Relaxed structures: In0.1875Ga0.8125As0.625P0.375/GaAs on GaAs(001)

Each layer is strained to the substrate's lattice, and an alloy is one quasirandom cell.

A superlattice of the two layers (As41Ga43In5P7), relaxed in r2SCAN:
96
Lattice="7.9917 0 0 0 7.9917 0 0 0 33.9153" pbc="T T T"
In 3.988 0.016 0.722
Ga 0.006 3.998 0.703
Ga 3.992 3.987 0.675
In 0.01 7.991 0.707
As 2.016 3.991 2.13
As 5.979 3.99 2.105
As 1.993 0.011 2.349
As 6.002 0.011 2.317
Ga 6.017 2.056 3.621
Ga 2.023 5.94 3.627
Ga 5.979 5.942 3.587
Ga 1.978 2.058 3.657
P 7.976 2.111 4.942
As 4.016 2.013 5.049
As 7.979 5.886 4.962
As 4.02 5.981 5.053
In 7.952 0.052 6.403
Ga 7.939 3.943 6.404
Ga 4.048 0.003 6.477
Ga 4.049 3.993 6.46
As 1.983 3.98 7.769
P 6.009 3.98 7.784
As 2.073 0.013 7.911
P 5.923 0.013 7.914
Ga 6.019 5.944 9.139
Ga 5.979 2.048 9.184
Ga 1.959 5.939 9.209
Ga 2.011 2.054 9.252
P 4.012 2.11 10.537
P 7.975 2.089 10.503
As 4.008 5.883 10.547
P 7.969 5.897 10.501
Ga 7.977 3.99 11.913
In 7.978 7.988 11.926
In 4.006 0.05 11.987
Ga 4.005 3.94 12.008
As 1.968 3.975 13.378
As 6.02 3.975 13.401
As 1.974 0.013 13.56
As 6.015 0.013 13.584
Ga 1.991 5.946 14.842
Ga 1.935 2.039 14.895
Ga 6.056 2.04 14.911
Ga 6 5.946 14.856
As 3.992 2.026 16.246
As 3.992 5.963 16.248
P 0.004 2.02 16.279
As 0.003 5.963 16.261
Ga 0.002 0.037 17.604
Ga 3.994 0.002 17.622
Ga 0.002 3.95 17.652
Ga 3.993 3.991 17.678
As 1.993 0.007 19.03
As 5.998 0.007 19.026
As 1.991 3.987 19.065
As 6 3.987 19.06
Ga 1.989 5.999 20.444
Ga 6.002 5.999 20.441
Ga 1.999 1.991 20.46
Ga 5.993 1.991 20.457
As 3.996 5.996 21.844
As 3.996 1.994 21.863
As 7.991 1.994 21.863
As 7.991 5.997 21.86
Ga -0.001 3.996 23.266
Ga 3.996 3.999 23.261
Ga -0.001 7.991 23.266
Ga 3.996 7.987 23.261
As 1.999 3.997 24.675
As 5.992 3.997 24.675
As 1.999 7.991 24.666
As 5.992 7.991 24.665
Ga 1.999 1.992 26.077
Ga 5.993 1.992 26.075
Ga 1.999 6.001 26.078
Ga 5.993 6.001 26.077
As 3.997 1.985 27.483
As 7.991 1.986 27.482
As 3.997 6.008 27.484
As 7.991 6.008 27.481
Ga 3.997 0.001 28.918
Ga 7.991 0 28.914
Ga 3.997 3.997 28.86
Ga 7.99 3.999 28.86
As 1.996 0.001 30.332
As 5.996 0.001 30.337
As 1.998 4.001 30.251
As 5.994 4.001 30.258
Ga 1.994 2.039 31.693
Ga 5.999 2.038 31.701
Ga 2.001 5.959 31.702
Ga 5.992 5.96 31.71
As 0.005 2.091 33.104
As 3.992 2.084 33.087
As 0.005 5.902 33.104
As 3.992 5.916 33.11
